Relaxed structures from a DFT study of interstitial H in amorphous In-Ga-Zn oxide (In:Ga:Zn = 3:1:1)

They can include metastable forms and reference structures, such as a clean host or a free molecule. Learned potentials proposed many of the starting structures, and made any amorphous part.

A periodic cell (Ga14HIn42O98Zn14, charge -1), relaxed in r2SCAN:
169
Lattice="13.0071 0 0 0 13.0071 0 0 0 13.0071" pbc="T T T"
O 8.151 8.361 0.32
O 6.418 10.542 0.346
O 3.678 11.361 0.282
O 10.312 5.734 0.467
Ga 4.988 5.99 0.481
Ga 1.824 6.914 0.594
Ga 11.619 7.075 0.622
Zn 11.528 10.315 0.593
O 9.02 0.681 0.709
O 6.919 5.505 0.722
Zn 8.407 10.352 0.692
Ga 8.082 2.207 0.851
In 12.589 2.445 0.94
In 3.259 3.479 0.877
O 1.198 3.784 0.981
In 1.874 10.321 0.96
O 5.376 7.682 1.24
Ga 3.304 0.37 1.319
O 1.619 12.611 1.31
O 6.313 2.213 1.475
O 12.033 8.687 1.528
Ga 5.087 10.974 1.472
O 4.482 4.806 1.997
In 7.409 7.292 1.988
O 11.573 11.777 2.062
Zn 9.977 0.001 2.195
O 8.617 3.38 2.239
O 11.737 3.681 2.34
In 6.545 4.195 2.328
O 4.779 12.661 2.291
In 10.07 5.007 2.429
O 1.807 6.696 2.417
O 8.84 11.248 2.386
O 3.418 1.958 2.554
O 11.892 6.379 2.639
In 0.442 4.997 2.826
O 1.171 10.138 2.857
O 4.389 10.093 2.894
O 0.276 1.556 3.028
O 9.111 6.76 3.019
In 0.409 12.198 3.14
In 5.507 1.42 3.281
Ga 12.219 8.094 3.256
In 3.49 5.881 3.492
O 6.409 6.016 3.468
O 7.426 8.999 3.531
Zn 10.535 10.91 3.519
O 10.282 1.126 3.757
Ga 2.001 1.739 3.781
O 2.097 4.25 3.819
In 7.563 11.278 4.043
O 2.223 12.886 3.956
O 7.233 0.415 4.091
Zn 2.111 8.996 4.14
O 10.928 9.144 4.148
In 8.6 2.372 4.243
In 11.802 2.644 4.21
O 6.521 3.156 4.237
In 5.462 8.762 4.222
In 3.907 11.725 4.359
O 9.929 4.071 4.46
O 3.643 7.782 4.453
In 9.145 8.097 4.587
O 0.318 8.115 4.773
O 12.187 11.712 4.805
O 12.562 4.575 4.997
O 9.307 11.503 5.147
O 4.729 0.623 5.179
O 5.773 10.711 5.162
In 6.292 5.154 5.318
O 4.204 5.226 5.37
O 2.717 10.392 5.365
Zn 10.774 12.99 5.45
O 1.89 2.154 5.563
Ga 10.879 5.116 5.682
In 12.384 9.895 5.733
O 10.429 6.894 5.768
O 6.081 7.412 5.911
In 2.041 4.305 5.952
O 11.788 1.696 6.059
In 6.772 0.774 6.201
O 8.638 1.696 6.228
O 8.557 8.99 6.445
O 1.953 6.337 6.5
In 3.939 7.014 6.588
Ga 0.506 7.351 6.72
In 3.564 1.447 6.754
O 6.966 4.348 7.018
Zn 5.424 10.65 7.145
Zn 0.34 1.926 7.163
Ga 7.252 7.915 7.23
O 0.702 9.097 7.16
In 9.094 11.109 7.221
O 10.422 4.427 7.347
O 10.985 9.935 7.266
O 3.477 3.509 7.367
In 2.379 10.346 7.388
O 6.996 12.067 7.418
O 10.531 12.722 7.471
In 10.255 1.897 7.621
O 0.774 3.894 7.637
O 3.866 8.886 7.644
O 5.515 1.62 7.716
In 10.283 7.903 7.671
O 3.977 11.921 7.83
O 12.232 6.79 7.954
O 8.432 6.796 8.05
O 0.91 11.663 8.082
O 1.982 1.333 8.16
Zn 11.957 11.569 8.238
In 5.306 3.972 8.295
O 4.909 6.175 8.33
O 6.371 9.183 8.29
In 12.095 4.605 8.594
In 8.415 4.777 8.553
O 11.986 2.342 8.816
O 9.136 2.889 9.032
In 5.685 12.982 9.036
In 2.057 3.218 9.215
O 8.836 10.771 9.27
In 4.819 7.982 9.383
In 2.16 12.704 9.401
O 10.281 8.313 9.727
Ga 7.263 10.055 9.715
O 6.786 4.076 9.78
O 4.016 3.442 9.982
O 11.795 11.018 10.048
O 2.989 7.261 10.133
O 6.063 11.315 10.22
O 3.958 0.199 10.42
O 11.778 5.468 10.446
In 12.145 7.513 10.366
O 1.648 4.775 10.545
O 0.644 8.834 10.543
In 8.386 1.912 10.618
H 1.006 2.274 10.587
Zn 10.188 10.23 10.56
O 2.368 10.659 10.55
O 6.497 1.14 10.661
O 10.131 0.8 10.767
In 12.128 1.573 10.774
O 7.369 8.581 10.777
Ga 0.393 10.717 10.801
O 0.62 12.82 10.812
In 3.61 5.4 10.925
O 8.85 5.592 10.905
Ga 2.452 8.726 11.073
O 4.504 9.173 11.16
In 4.305 11.272 11.307
In 4.781 2.057 11.4
In 9.112 7.577 11.495
O 5.488 6.456 11.613
In 6.989 4.823 11.689
Zn 0.262 4.715 11.832
Zn 10.37 4.668 11.825
O 11.85 3.354 12.098
O 11.04 8.057 12.141
O 8.263 3.157 12.292
O 4.919 3.921 12.438
Zn 10.172 12.81 12.384
In 6.085 8.568 12.454
O 9.94 10.864 12.502
O 0.24 10.761 12.691
Zn 0.578 12.741 12.731
O 11.99 0.77 12.908
O 3.416 1.554 12.922
O 0.213 6.393 12.896
O 3.142 5.785 12.988
O 2.338 8.57 12.956

A periodic cell (Ga14HIn42O98Zn14, charge -1), relaxed in HSE06:
169
Lattice="13.0071 0 0 0 13.0071 0 0 0 13.0071" pbc="T T T"
O 3.159 5.797 0.019
O 8.155 8.35 0.322
O 6.426 10.531 0.35
O 3.69 11.331 0.255
O 10.345 5.713 0.497
Ga 5.008 5.991 0.503
Ga 1.83 6.916 0.612
Ga 11.621 7.069 0.62
Zn 11.537 10.32 0.602
O 9.025 0.692 0.724
O 6.92 5.482 0.729
Zn 8.408 10.352 0.69
Ga 8.074 2.207 0.855
In 12.594 2.477 0.937
In 3.27 3.489 0.895
In 1.894 10.338 0.935
O 1.217 3.771 1.035
O 5.41 7.681 1.242
Ga 3.296 0.406 1.333
O 1.633 12.618 1.293
O 6.316 2.213 1.498
O 11.992 8.674 1.541
Ga 5.092 10.996 1.453
O 4.491 4.81 2.019
In 7.428 7.28 1.985
O 11.572 11.779 2.069
Zn 9.965 0.002 2.215
O 8.62 3.375 2.239
In 6.554 4.185 2.336
O 4.775 12.683 2.261
O 11.741 3.672 2.357
In 10.074 5 2.445
O 1.801 6.696 2.426
O 8.837 11.244 2.402
O 3.407 1.965 2.573
O 11.899 6.36 2.664
In 0.44 4.993 2.835
O 1.203 10.156 2.823
O 4.434 10.13 2.899
O 0.269 1.545 3.05
O 9.132 6.768 3.008
In 0.413 12.184 3.125
In 5.512 1.412 3.289
Ga 12.188 8.073 3.264
In 3.469 5.887 3.491
O 6.479 5.982 3.469
O 7.429 8.985 3.54
Zn 10.533 10.892 3.516
O 10.274 1.13 3.773
Ga 1.99 1.71 3.791
O 2.079 4.295 3.855
O 2.22 12.867 3.944
O 7.218 0.399 4.108
Zn 2.111 9.009 4.13
In 7.574 11.276 4.057
In 11.798 2.634 4.219
O 6.525 3.138 4.237
In 5.469 8.782 4.22
O 10.905 9.127 4.155
In 8.598 2.374 4.251
In 3.915 11.73 4.35
O 3.662 7.79 4.423
O 9.914 4.066 4.462
In 9.126 8.082 4.592
O 0.307 8.136 4.76
O 12.194 11.69 4.792
O 12.532 4.55 5.017
O 4.713 0.621 5.173
O 5.794 10.717 5.158
O 9.307 11.492 5.159
In 6.278 5.15 5.305
O 4.207 5.245 5.353
O 2.758 10.389 5.357
Zn 10.79 12.978 5.45
O 1.905 2.168 5.56
Ga 10.859 5.108 5.683
In 12.356 9.879 5.721
O 10.396 6.88 5.771
O 6.08 7.421 5.895
In 2.034 4.318 5.963
O 11.786 1.694 6.07
In 6.776 0.774 6.206
O 8.635 1.691 6.223
O 1.95 6.349 6.485
O 8.549 8.971 6.456
In 3.939 7.023 6.557
In 3.576 1.493 6.739
Ga 0.516 7.373 6.726
O 6.934 4.346 7
O 0.705 9.123 7.128
Zn 5.463 10.682 7.138
Zn 0.34 1.943 7.172
Ga 7.232 7.905 7.236
In 9.104 11.101 7.223
O 10.978 9.918 7.257
O 3.483 3.537 7.361
O 10.406 4.447 7.362
In 2.392 10.357 7.367
O 7.008 12.081 7.422
O 10.542 12.706 7.473
In 10.248 1.864 7.625
O 3.805 8.844 7.649
O 5.502 1.6 7.696
O 0.783 3.903 7.658
In 10.258 7.892 7.663
O 12.227 6.802 7.93
O 3.998 11.874 7.852
O 8.415 6.778 8.044
O 0.938 11.67 8.075
O 2.008 1.345 8.151
Zn 11.98 11.542 8.233
In 5.297 4.026 8.301
O 4.92 6.206 8.292
O 6.345 9.174 8.293
In 8.399 4.751 8.5
In 12.088 4.612 8.573
O 11.957 2.363 8.819
O 9.066 2.845 8.982
In 5.659 12.985 9.033
In 2.079 3.224 9.213
O 8.814 10.764 9.257
In 4.764 7.984 9.357
In 2.143 12.721 9.401
O 10.267 8.309 9.713
Ga 7.237 10.06 9.709
O 6.786 4.151 9.765
O 4.036 3.439 9.968
O 11.813 10.968 10.032
O 2.998 7.223 10.18
O 6.056 11.331 10.221
In 12.12 7.535 10.341
O 3.937 0.187 10.419
O 11.818 5.486 10.419
Zn 10.173 10.257 10.547
O 6.475 1.166 10.627
In 8.374 1.905 10.609
H 0.999 2.249 10.55
O 1.703 4.724 10.591
O 0.641 8.811 10.55
O 2.359 10.633 10.56
O 10.132 0.831 10.782
In 12.126 1.599 10.774
O 7.389 8.618 10.801
Ga 0.401 10.7 10.806
O 0.606 12.809 10.799
In 3.635 5.375 10.983
O 8.867 5.604 10.953
Ga 2.443 8.702 11.084
O 4.518 9.159 11.14
In 4.288 11.252 11.279
In 4.769 2.058 11.396
In 9.105 7.59 11.491
O 5.502 6.444 11.642
In 7.007 4.836 11.689
Zn 0.27 4.749 11.811
Zn 10.409 4.71 11.827
O 11.872 3.374 12.091
O 11.037 8.02 12.126
O 8.2 3.123 12.277
O 4.886 3.919 12.432
Zn 10.174 12.834 12.397
In 6.09 8.567 12.452
O 9.947 10.877 12.502
O 0.246 10.762 12.692
Zn 0.573 12.745 12.721
O 12.013 0.809 12.906
O 3.429 1.574 12.933
O 0.222 6.384 12.927
O 2.327 8.569 12.961

A periodic cell (Ga14HIn42O98Zn14, charge -1), relaxed in r2SCAN:
169
Lattice="13.0071 0 0 0 13.0071 0 0 0 13.0071" pbc="T T T"
O 3.127 5.781 0.021
O 2.26 8.504 0.024
O 8.115 8.296 0.262
O 6.343 10.457 0.302
O 3.597 11.244 0.28
O 10.356 5.705 0.524
Ga 4.972 5.928 0.521
Zn 11.456 10.494 0.528
O 1.206 3.447 0.57
Ga 11.639 7.089 0.645
Ga 1.799 6.834 0.711
Zn 8.353 10.294 0.661
O 8.852 0.522 0.824
O 6.897 5.447 0.753
Ga 8.066 2.139 0.887
In 3.224 3.332 0.88
In 12.434 2.468 1.001
In 1.747 10.284 0.975
O 5.357 7.635 1.238
O 11.989 8.841 1.329
O 1.545 12.524 1.293
Ga 3.261 0.251 1.363
O 6.288 2.198 1.507
Ga 5.023 10.87 1.454
H 10.748 2.103 1.613
Zn 10.423 0.475 1.996
O 4.452 4.693 1.977
In 7.412 7.24 1.98
O 11.566 11.861 2.067
O 8.613 3.359 2.266
O 4.773 12.564 2.3
In 6.542 4.155 2.37
In 10.129 4.969 2.447
O 8.791 11.053 2.356
O 12.023 3.963 2.517
O 1.881 6.8 2.531
O 3.39 1.884 2.573
O 11.916 6.709 2.653
O 0.964 9.926 2.883
O 4.324 10.003 2.89
O 0.273 1.521 3.112
O 9.034 6.622 3.095
Ga 12.415 8.481 3.097
In 0.369 12.22 3.16
In 5.51 1.367 3.273
In 0.37 5.4 3.299
In 3.606 5.856 3.492
O 6.244 6.014 3.457
O 7.445 8.898 3.492
Zn 10.435 11.046 3.451
Ga 2.005 1.643 3.812
O 2.076 4.355 3.844
O 10.348 1.165 3.874
O 2.245 12.786 3.902
In 7.575 11.296 3.981
O 7.26 0.431 4.096
O 11.003 9.289 4.081
In 5.504 8.695 4.183
Zn 2.143 8.918 4.196
In 8.632 2.366 4.272
In 11.857 2.72 4.254
O 6.542 3.151 4.283
In 3.942 11.658 4.37
O 9.982 4.075 4.49
O 3.692 7.744 4.502
In 9.257 8.148 4.489
O 0.333 8.116 4.822
O 12.247 11.773 4.865
O 4.754 0.57 5.148
O 5.821 10.672 5.094
O 9.301 11.557 5.128
O 12.563 4.714 5.178
In 6.329 5.16 5.339
O 4.236 5.202 5.406
O 2.727 10.348 5.379
Zn 10.815 0.018 5.467
O 1.98 2.122 5.57
Ga 10.838 5.187 5.728
In 12.413 9.924 5.729
O 10.434 6.965 5.774
O 6.119 7.389 5.906
In 2.176 4.301 5.951
O 11.84 1.773 6.114
In 6.822 0.762 6.194
O 8.661 1.729 6.281
O 8.603 9.014 6.394
O 1.98 6.339 6.55
In 3.969 7.019 6.603
Ga 0.551 7.399 6.748
In 3.619 1.325 6.766
O 7.079 4.374 7.032
Zn 5.517 10.667 7.075
Zn 0.399 1.907 7.181
Ga 7.304 7.932 7.187
O 0.71 9.156 7.218
In 9.107 11.133 7.192
O 3.597 3.456 7.324
O 11.012 9.999 7.273
O 10.444 4.494 7.388
In 2.412 10.406 7.423
O 7.04 12.053 7.404
O 10.556 12.75 7.485
O 0.848 3.897 7.603
O 4.061 11.948 7.64
O 5.575 1.592 7.704
In 10.299 1.914 7.653
In 10.301 7.971 7.651
O 3.778 8.82 7.756
O 12.261 6.828 7.992
O 0.931 11.813 7.983
O 8.471 6.857 8.091
O 2.033 1.369 8.191
O 6.361 9.18 8.219
Zn 12.016 11.607 8.195
In 5.434 3.919 8.28
O 5.013 6.131 8.287
In 12.161 4.564 8.583
In 8.511 4.829 8.586
O 12.075 2.346 8.881
In 2.245 3.269 9.043
In 5.637 12.918 9.011
O 9.314 2.975 9.118
O 8.813 10.76 9.25
In 4.831 7.884 9.384
In 1.939 12.809 9.533
O 10.335 8.412 9.703
Ga 7.229 10.04 9.669
O 6.905 3.98 9.816
O 4.153 3.344 9.924
O 11.965 11.121 10.072
O 3.04 6.968 10.168
O 5.929 11.204 10.169
In 12.135 7.415 10.291
O 3.905 0.148 10.361
O 11.875 5.388 10.441
O 2.213 10.855 10.447
In 8.243 2.015 10.533
Zn 10.257 10.348 10.47
O 6.461 1.044 10.629
O 0.769 8.62 10.557
O 9.891 0.74 10.72
O 1.709 4.376 10.655
O 7.267 8.538 10.713
In 11.824 1.591 10.838
Ga 0.429 10.41 10.812
O 0.751 0.697 10.936
O 8.882 5.624 10.907
In 3.649 5.167 11.033
O 4.325 9.085 11.141
Ga 2.51 8.354 11.197
In 4.163 11.222 11.27
In 4.765 1.936 11.406
In 9.102 7.647 11.424
O 5.51 6.389 11.648
In 7.048 4.823 11.721
Zn 10.442 4.751 11.817
Zn 0.366 4.539 12.008
O 11.762 3.324 12.099
O 11.063 7.896 12.06
O 8.177 3.094 12.325
O 4.83 3.843 12.417
In 6.035 8.502 12.433
O 9.867 10.826 12.41
Zn 9.932 12.804 12.375
O 0.235 10.828 12.61
Zn 0.53 12.832 12.638
O 11.816 0.639 12.849
O 3.518 1.385 12.967
O 0.227 6.299 12.976

A periodic cell (Ga14HIn42O98Zn14, charge -1), relaxed in HSE06:
169
Lattice="13.0071 0 0 0 13.0071 0 0 0 13.0071" pbc="T T T"
O 3.144 5.808 0.036
O 2.248 8.502 0.037
O 8.12 8.277 0.266
O 6.336 10.436 0.294
O 3.6 11.219 0.262
O 10.391 5.687 0.546
Ga 4.986 5.919 0.535
Zn 11.459 10.499 0.522
O 1.221 3.435 0.593
Ga 11.651 7.083 0.649
Ga 1.805 6.833 0.734
Zn 8.343 10.285 0.657
O 8.87 0.541 0.832
O 6.898 5.42 0.761
Ga 8.056 2.14 0.892
In 3.232 3.315 0.894
In 12.434 2.499 1.003
In 1.753 10.296 0.96
O 5.387 7.623 1.235
O 11.953 8.839 1.329
O 1.553 12.519 1.288
Ga 3.256 0.262 1.377
Ga 5.022 10.874 1.437
O 6.289 2.188 1.536
H 10.762 2.144 1.622
Zn 10.443 0.499 2
O 4.447 4.694 1.993
In 7.428 7.222 1.982
O 11.563 11.866 2.072
O 8.61 3.353 2.269
O 4.769 12.567 2.289
In 6.538 4.14 2.377
O 8.759 11.038 2.365
O 12.023 3.968 2.545
In 10.123 4.955 2.453
O 1.874 6.787 2.546
O 3.38 1.878 2.587
O 11.945 6.718 2.652
O 0.967 9.924 2.853
O 4.356 10.018 2.889
O 0.267 1.514 3.143
O 9.067 6.629 3.074
Ga 12.412 8.487 3.086
In 0.367 12.213 3.154
In 5.511 1.357 3.287
In 0.353 5.406 3.336
Zn 10.419 11.028 3.431
In 3.579 5.849 3.491
O 6.302 5.975 3.457
O 7.447 8.858 3.499
Ga 1.998 1.62 3.828
O 10.343 1.176 3.881
O 2.054 4.38 3.88
O 2.24 12.768 3.893
In 7.582 11.311 3.996
O 7.246 0.424 4.119
O 10.987 9.276 4.073
In 5.511 8.709 4.178
Zn 2.145 8.925 4.187
In 8.628 2.366 4.277
In 11.846 2.718 4.264
O 6.542 3.134 4.284
In 3.952 11.662 4.353
O 9.965 4.073 4.497
O 3.71 7.743 4.471
In 9.246 8.136 4.489
O 0.328 8.137 4.814
O 12.256 11.756 4.856
O 4.735 0.566 5.146
O 5.84 10.677 5.08
O 9.305 11.546 5.132
O 12.53 4.707 5.192
In 6.312 5.152 5.329
O 4.232 5.211 5.39
O 2.772 10.342 5.364
Zn 10.828 0.007 5.46
O 1.999 2.131 5.575
Ga 10.812 5.187 5.733
In 12.377 9.909 5.711
O 10.404 6.961 5.78
O 6.109 7.395 5.896
In 2.183 4.312 5.966
O 11.837 1.778 6.125
In 6.827 0.769 6.206
O 8.663 1.72 6.271
O 8.589 9.004 6.402
O 1.976 6.354 6.528
In 3.966 7.029 6.568
In 3.63 1.359 6.761
Ga 0.56 7.426 6.753
O 7.047 4.383 7.022
Zn 5.546 10.695 7.061
Zn 0.401 1.93 7.193
Ga 7.284 7.929 7.191
O 0.708 9.188 7.184
In 9.113 11.124 7.19
O 3.607 3.479 7.329
O 11.002 9.98 7.262
O 10.434 4.534 7.412
In 2.415 10.424 7.391
O 7.051 12.064 7.404
O 10.564 12.731 7.482
O 0.861 3.91 7.622
O 5.562 1.576 7.692
In 10.295 1.874 7.656
In 10.278 7.962 7.651
O 3.716 8.794 7.743
O 4.074 11.922 7.652
O 12.265 6.853 7.98
O 0.953 11.824 7.98
O 8.453 6.848 8.086
O 2.054 1.388 8.197
O 6.33 9.17 8.226
Zn 12.035 11.577 8.189
In 5.428 3.971 8.295
O 4.998 6.16 8.259
In 8.497 4.817 8.549
In 12.16 4.575 8.567
O 12.044 2.371 8.886
O 9.225 2.929 9.042
In 2.271 3.283 9.043
In 5.618 12.919 9.011
O 8.796 10.744 9.233
In 4.759 7.895 9.348
In 1.943 12.82 9.527
O 10.335 8.399 9.698
Ga 7.208 10.037 9.666
O 6.906 4.051 9.81
O 4.174 3.355 9.923
O 11.974 11.073 10.057
O 3.043 6.933 10.197
O 5.92 11.213 10.171
In 12.136 7.429 10.273
O 3.901 0.145 10.364
O 11.918 5.405 10.415
O 2.205 10.884 10.45
In 8.239 2.014 10.531
Zn 10.246 10.352 10.455
O 6.446 1.073 10.598
O 0.783 8.61 10.565
O 9.904 0.781 10.736
O 1.749 4.335 10.681
O 7.296 8.566 10.74
In 11.835 1.615 10.847
Ga 0.444 10.401 10.812
O 0.724 0.676 10.913
O 8.909 5.634 10.936
In 3.663 5.149 11.071
O 4.316 9.067 11.126
Ga 2.51 8.313 11.226
In 4.15 11.206 11.254
In 4.756 1.933 11.405
In 9.11 7.653 11.429
In 7.085 4.845 11.723
O 5.524 6.364 11.672
Zn 10.501 4.801 11.813
Zn 0.407 4.542 12.023
O 11.071 7.857 12.047
O 11.792 3.34 12.094
O 8.118 3.068 12.316
O 4.785 3.817 12.436
In 6.044 8.483 12.428
O 9.867 10.838 12.405
Zn 9.94 12.821 12.38
O 0.239 10.827 12.605
Zn 0.524 12.832 12.632
O 11.829 0.67 12.861
O 3.532 1.377 12.977
O 0.243 6.297 12.99

A periodic cell (Ga14HIn42O98Zn14, charge -1), relaxed in r2SCAN:
169
Lattice="13.0071 0 0 0 13.0071 0 0 0 13.0071" pbc="T T T"
Zn 0.092 12.853 0.052
O 8.125 8.305 0.337
O 3.676 11.402 0.3
O 6.414 10.512 0.385
O 10.331 5.685 0.453
Ga 4.972 5.965 0.467
Ga 1.81 6.928 0.589
Ga 11.618 7.043 0.632
Zn 11.43 10.242 0.621
O 9.02 0.649 0.705
O 6.913 5.488 0.724
Ga 8.095 2.194 0.845
Zn 8.363 10.252 0.783
In 12.666 2.266 0.915
In 3.255 3.471 0.902
O 1.191 3.784 0.903
In 1.811 10.377 0.966
O 5.359 7.653 1.24
Ga 3.279 0.339 1.294
O 1.591 12.57 1.334
O 6.332 2.193 1.484
O 12.035 8.653 1.545
Ga 5.074 10.978 1.487
O 4.473 4.814 1.993
In 7.408 7.24 2.002
O 11.611 11.82 2.024
Zn 10.015 0.013 2.184
O 8.629 3.356 2.24
O 11.79 3.603 2.282
In 6.54 4.178 2.327
O 4.786 12.667 2.285
In 10.118 4.949 2.416
O 1.798 6.678 2.403
O 8.888 11.224 2.397
O 3.432 1.94 2.533
O 11.915 6.345 2.632
In 0.465 4.937 2.776
O 1.161 10.131 2.894
O 4.407 10.092 2.92
O 9.11 6.682 3.035
O 0.337 1.513 3.163
In 0.464 12.206 3.209
In 5.535 1.396 3.282
Ga 12.272 8.058 3.272
In 3.501 5.915 3.484
O 6.371 6.01 3.476
O 7.464 8.963 3.513
Zn 10.59 10.913 3.514
O 10.301 1.109 3.769
Ga 2.071 1.722 3.821
O 2.141 4.251 3.795
O 2.295 12.874 4.002
O 7.285 0.417 4.097
O 10.956 9.128 4.131
In 7.615 11.274 4.057
In 8.628 2.367 4.25
In 11.835 2.624 4.196
O 6.542 3.162 4.246
In 5.497 8.742 4.204
Zn 2.135 9.049 4.193
In 3.966 11.715 4.4
O 9.983 4.045 4.456
O 3.654 7.805 4.467
In 9.185 8.06 4.574
O 0.345 8.113 4.813
O 12.191 11.697 4.811
O 12.61 4.552 4.953
O 5.838 10.689 5.146
O 4.798 0.627 5.184
O 9.351 11.495 5.165
In 6.288 5.141 5.327
O 4.201 5.256 5.38
O 2.737 10.43 5.427
Zn 10.792 12.988 5.467
O 1.997 2.169 5.588
Ga 10.952 5.103 5.664
In 12.383 9.871 5.733
O 10.483 6.879 5.772
In 2.115 4.325 5.927
O 6.087 7.408 5.928
O 11.837 1.686 6.065
In 6.825 0.771 6.215
O 8.678 1.729 6.256
O 8.589 8.966 6.432
O 1.987 6.354 6.564
In 3.958 7.061 6.608
In 3.62 1.376 6.793
Ga 0.581 7.42 6.806
O 7.001 4.394 7.048
Zn 0.421 1.928 7.113
Zn 5.484 10.641 7.115
Ga 7.281 7.909 7.23
O 0.751 9.19 7.182
In 9.118 11.109 7.243
O 10.519 4.424 7.342
O 10.998 9.923 7.278
O 3.553 3.502 7.364
O 7.059 12.062 7.418
In 2.408 10.506 7.466
O 10.565 12.726 7.499
In 10.339 1.924 7.612
O 0.806 3.907 7.581
O 5.578 1.634 7.737
In 10.317 7.884 7.675
O 3.854 8.947 7.672
O 4.1 11.977 7.686
O 8.461 6.785 8.045
O 12.29 6.83 8.01
O 2.015 1.346 8.149
In 5.36 3.988 8.319
O 6.389 9.172 8.285
Zn 11.983 11.549 8.265
O 0.937 11.754 8.292
O 4.89 6.193 8.385
In 12.179 4.625 8.621
In 8.491 4.781 8.561
O 12.097 2.33 8.848
In 5.64 12.96 9.017
O 9.309 2.94 9.082
In 2.161 3.301 9.11
O 8.82 10.758 9.294
In 4.785 8.036 9.391
O 10.266 8.228 9.744
Ga 7.237 10.055 9.728
In 1.875 13 9.722
O 6.883 3.929 9.799
O 4.066 3.546 10.014
O 11.74 10.897 10.025
O 2.929 7.345 10.13
O 6.006 11.3 10.207
O 3.891 0.217 10.398
In 12.147 7.481 10.429
In 8.266 2.031 10.538
O 1.575 4.81 10.452
O 11.754 5.437 10.474
Zn 10.155 10.101 10.542
O 6.458 1.092 10.683
O 1.393 2.02 10.701
O 0.586 8.855 10.664
O 2.257 10.744 10.712
In 12.021 1.564 10.769
O 7.344 8.587 10.804
O 10.015 0.84 10.865
In 3.532 5.483 10.882
O 8.818 5.57 10.903
Ga 0.283 10.737 10.92
Ga 2.405 8.79 11.12
O 0.238 12.79 11.052
O 4.462 9.205 11.181
In 4.239 11.309 11.303
In 4.763 2.07 11.399
In 9.082 7.539 11.519
H 1.852 1.975 11.557
O 5.463 6.432 11.597
In 6.957 4.805 11.695
Zn 10.352 4.61 11.815
Zn 0.277 4.65 11.865
O 11.824 3.252 12.062
O 10.998 8.059 12.181
Zn 9.699 12.62 12.212
O 8.264 3.158 12.299
O 4.951 3.878 12.499
In 6.048 8.565 12.469
O 9.829 10.758 12.494
O 0.103 10.836 12.798
O 3.345 1.552 12.89
O 0.209 6.395 12.855
O 3.126 5.798 12.953
O 2.309 8.609 13.003
